Relaxed structures: I4/mcm KN3(001) on Fd-3m ZnGa2O4(100)

1 cell of KN3(001) on 1 of ZnGa2O4(100), with [010] along [011]; the film is strained by −2.9% and −2.9% in the plane and +2.8% along its normal. The learned potential PET-MAD placed the film on the substrate, for up to three pairs of terminations. DFT then relaxed up to 6 Å on each side of the interface, with the rest of the substrate held and the rest of the film rigid, and the same atoms of each slab alone.

The interface (18 Ga, 12 K, 36 N, 36 O and 9 Zn atoms), relaxed in r2SCAN+rVV10:
111
Lattice="5.8848 0 0 0 5.8848 0 0 0 53.76" pbc="T T F"
O 1.43 2.676 6.663
O 4.224 3.878 6.682
Ga 5.842 3.439 7.025
Zn 2.922 2.997 7.718
O 5.827 1.24 8.82
O 0.058 4.543 8.771
O 2.95 1.308 8.944
Ga 1.42 0.058 9.023
O 2.896 4.616 9.027
Ga 4.431 5.833 8.969
Zn 0.006 2.873 9.949
O 4.272 5.873 10.928
O 1.605 0.027 10.956
Ga 2.963 1.48 10.981
Ga 2.927 4.418 11
O 1.61 2.937 11.079
O 4.279 2.945 11.075
Zn 5.872 0.001 12.064
O 2.942 1.605 12.976
O 2.942 4.279 12.976
Ga 1.471 2.942 13.071
Ga 4.414 2.942 13.071
O 0 1.605 13.166
O 0 4.279 13.166
Zn 2.942 0 14.111
O 1.337 2.942 15.057
O 4.548 2.942 15.057
O 1.337 0 15.247
O 4.548 0 15.247
Ga 0 1.471 15.152
Ga 0 4.414 15.152
Zn 2.942 2.942 16.192
O 0 1.337 17.137
O 0 4.548 17.137
Ga 1.471 0 17.232
Ga 4.414 0 17.232
O 2.942 1.337 17.327
O 2.942 4.548 17.327
Zn 0 2.942 18.273
O 1.605 0 19.218
O 4.279 0 19.218
Ga 2.942 1.471 19.313
Ga 2.942 4.414 19.313
O 1.605 2.942 19.408
O 4.279 2.942 19.408
Zn 5.881 5.884 20.349
O 2.941 1.619 21.283
O 2.941 4.264 21.282
Ga 1.455 2.942 21.396
Ga 4.425 2.942 21.414
O 5.881 1.59 21.494
O 5.881 4.292 21.493
Zn 2.877 5.883 22.31
O 1.337 2.941 23.353
O 4.568 2.942 23.37
Ga 0.028 1.438 23.498
Ga 0.028 4.441 23.498
O 1.336 5.881 23.583
O 4.507 5.882 23.613
Zn 2.928 2.946 24.584
Ga 3.196 0.002 25.058
N 5.878 1.756 25.662
N 0.012 2.928 25.725
N 0.004 4.1 25.679
O 2.902 1.524 25.834
O 2.912 4.365 25.838
K 1.203 5.88 27.593
K 3.862 2.938 27.787
N 0.216 2.147 29.354
N 4.847 5.077 29.388
N 4.021 0.024 29.476
N 1.046 2.973 29.46
N 3.195 0.856 29.565
N 1.875 3.799 29.564
K 1.028 0.076 31.186
K 4.013 3.008 31.297
N 3.98 0.069 33.021
N 4.944 0.738 33.023
N 1.699 2.051 33.024
N 1.034 3.019 33.019
N 0.368 3.986 33.015
N 3.014 5.286 33.02
K 3.98 3.017 34.723
K 1.035 0.07 34.868
N 3.976 0.076 36.569
N 3.311 1.043 36.565
N 0.072 2.343 36.57
N 1.037 3.011 36.571
N 2.002 3.681 36.572
N 4.641 4.994 36.574
K 1.038 0.074 38.273
K 3.977 3.013 38.418
N 3.98 0.069 40.12
N 4.944 0.738 40.122
N 1.699 2.051 40.124
N 1.034 3.019 40.119
N 0.368 3.986 40.114
N 3.014 5.286 40.12
K 3.984 3.014 41.879
K 1.039 0.069 41.966
N 0.192 2.198 43.678
N 1.039 3.01 43.672
N 1.886 3.823 43.679
N 3.98 0.073 43.761
N 3.16 0.912 43.76
N 4.799 5.117 43.757
K 1.043 0.065 45.504
K 3.978 3.014 45.523
N 4.008 0.096 47.017
N 4.847 0.919 47.032
N 3.169 5.157 46.997

The strained slab of I4/mcm KN3(001) alone (12 K and 36 N atoms), relaxed in r2SCAN+rVV10:
48
Lattice="5.8848 0 0 0 5.8848 0 0 0 34.56" pbc="T T F"
N 1.867 2.153 6.87
N 1.04 2.99 6.866
N 0.213 3.828 6.868
K 1.038 0.048 8.34
K 3.983 2.989 8.327
N 0.197 2.169 10.112
N 1.039 2.989 10.11
N 1.88 3.809 10.11
N 3.981 0.046 10.175
N 3.165 0.892 10.169
N 4.796 5.084 10.171
K 1.039 0.046 11.878
K 3.98 2.986 11.962
N 3.981 0.037 13.725
N 4.946 0.707 13.727
N 1.7 2.02 13.728
N 1.035 2.987 13.723
N 0.369 3.954 13.719
N 3.015 5.254 13.724
K 3.981 2.985 15.427
K 1.036 0.039 15.572
N 3.977 0.045 17.273
N 3.312 1.012 17.269
N 0.073 2.312 17.274
N 1.039 2.979 17.275
N 2.003 3.649 17.277
N 4.643 4.962 17.278
K 1.039 0.043 18.977
K 3.979 2.981 19.122
N 3.981 0.037 20.824
N 4.946 0.707 20.826
N 1.7 2.02 20.828
N 1.035 2.987 20.823
N 0.369 3.954 20.819
N 3.015 5.254 20.824
K 3.986 2.982 22.583
K 1.041 0.037 22.67
N 0.193 2.166 24.383
N 1.04 2.979 24.377
N 1.887 3.792 24.383
N 3.981 0.042 24.465
N 3.161 0.881 24.464
N 4.8 5.086 24.461
K 1.045 0.033 26.208
K 3.98 2.983 26.228
N 4.01 0.064 27.721
N 4.849 0.888 27.736
N 3.171 5.125 27.701

The interface (18 Ga, 12 K, 36 N, 36 O and 9 Zn atoms), relaxed in r2SCAN+rVV10:
111
Lattice="5.8848 0 0 0 5.8848 0 0 0 56" pbc="T T F"
O 1.332 3.342 7.597
O 4.409 5.254 7.985
Ga 5.814 4.226 8.069
Zn 2.412 2.984 9.064
Ga 4.343 5.882 9.786
O 5.83 1.241 9.914
O 2.846 1.336 10.003
O 0.041 4.487 10.001
O 2.821 4.586 10.14
Ga 1.335 0.024 10.23
Zn 5.871 2.815 11.067
O 4.246 0.009 11.946
O 1.597 0.03 12.108
Ga 2.969 1.47 12.098
Ga 2.954 4.426 12.099
O 1.618 2.926 12.183
O 4.271 2.94 12.182
Zn 5.804 0 13.143
O 2.942 1.605 14.077
O 2.942 4.279 14.077
Ga 1.471 2.942 14.172
Ga 4.414 2.942 14.172
O 0 1.605 14.267
O 0 4.279 14.267
Zn 2.942 0 15.213
O 1.337 2.942 16.158
O 4.548 2.942 16.158
O 1.337 0 16.348
O 4.548 0 16.348
Ga 0 1.471 16.253
Ga 0 4.414 16.253
Zn 2.942 2.942 17.293
O 0 1.337 18.239
O 0 4.548 18.239
Ga 1.471 0 18.334
Ga 4.414 0 18.334
O 2.942 1.337 18.429
O 2.942 4.548 18.429
Zn 0 2.942 19.374
O 1.605 0 20.319
O 4.279 0 20.319
Ga 2.942 1.471 20.414
Ga 2.942 4.414 20.414
O 1.605 2.942 20.509
O 4.279 2.942 20.509
Zn 0.002 5.801 21.444
O 2.95 1.625 22.401
O 2.946 4.264 22.404
O 0.002 1.592 22.478
Ga 1.456 2.97 22.497
Ga 4.423 2.953 22.49
O 5.872 4.244 22.643
Zn 3.066 5.877 23.485
Ga 0.007 1.319 24.35
O 1.266 2.833 24.493
O 4.554 2.805 24.546
O 1.433 5.883 24.603
O 4.638 5.858 24.63
Ga 5.795 4.34 24.839
Zn 2.873 2.435 25.523
Ga 1.83 5.638 26.453
N 3.194 4.186 26.699
O 0.35 4.631 26.677
O 2.493 1.296 27.034
N 3.867 3.715 27.573
N 4.508 3.185 28.357
K 4.509 0.366 28.74
K 1.371 2.977 28.893
N 2.436 5.126 30.357
N 1.577 0.034 30.484
N 0.719 0.829 30.613
N 3.621 2.181 30.953
N 4.497 2.961 31.025
N 5.375 3.739 31.057
K 4.491 0.026 32.483
K 1.572 2.943 32.636
N 1.553 0.014 34.347
N 2.518 0.683 34.349
N 4.492 2.964 34.345
N 3.826 3.931 34.341
N 0.588 5.231 34.347
N 5.157 1.997 34.351
K 1.554 2.962 36.049
K 4.493 0.015 36.194
N 1.55 0.021 37.895
N 0.884 0.989 37.891
N 3.53 2.289 37.897
N 4.496 2.956 37.897
N 5.46 3.626 37.899
N 2.215 4.939 37.901
K 4.496 0.019 39.599
K 1.551 2.958 39.744
N 1.553 0.014 41.447
N 2.518 0.683 41.449
N 4.492 2.964 41.445
N 3.826 3.931 41.441
N 0.588 5.231 41.446
N 5.157 1.997 41.45
K 1.558 2.959 43.206
K 4.498 0.014 43.292
N 3.65 2.143 45.005
N 4.497 2.956 44.999
N 5.344 3.768 45.006
N 1.554 0.018 45.088
N 0.733 0.858 45.086
N 2.373 5.062 45.083
K 4.502 0.01 46.831
K 1.552 2.96 46.85
N 1.582 0.041 48.343
N 0.743 5.102 48.324
N 2.421 0.865 48.358
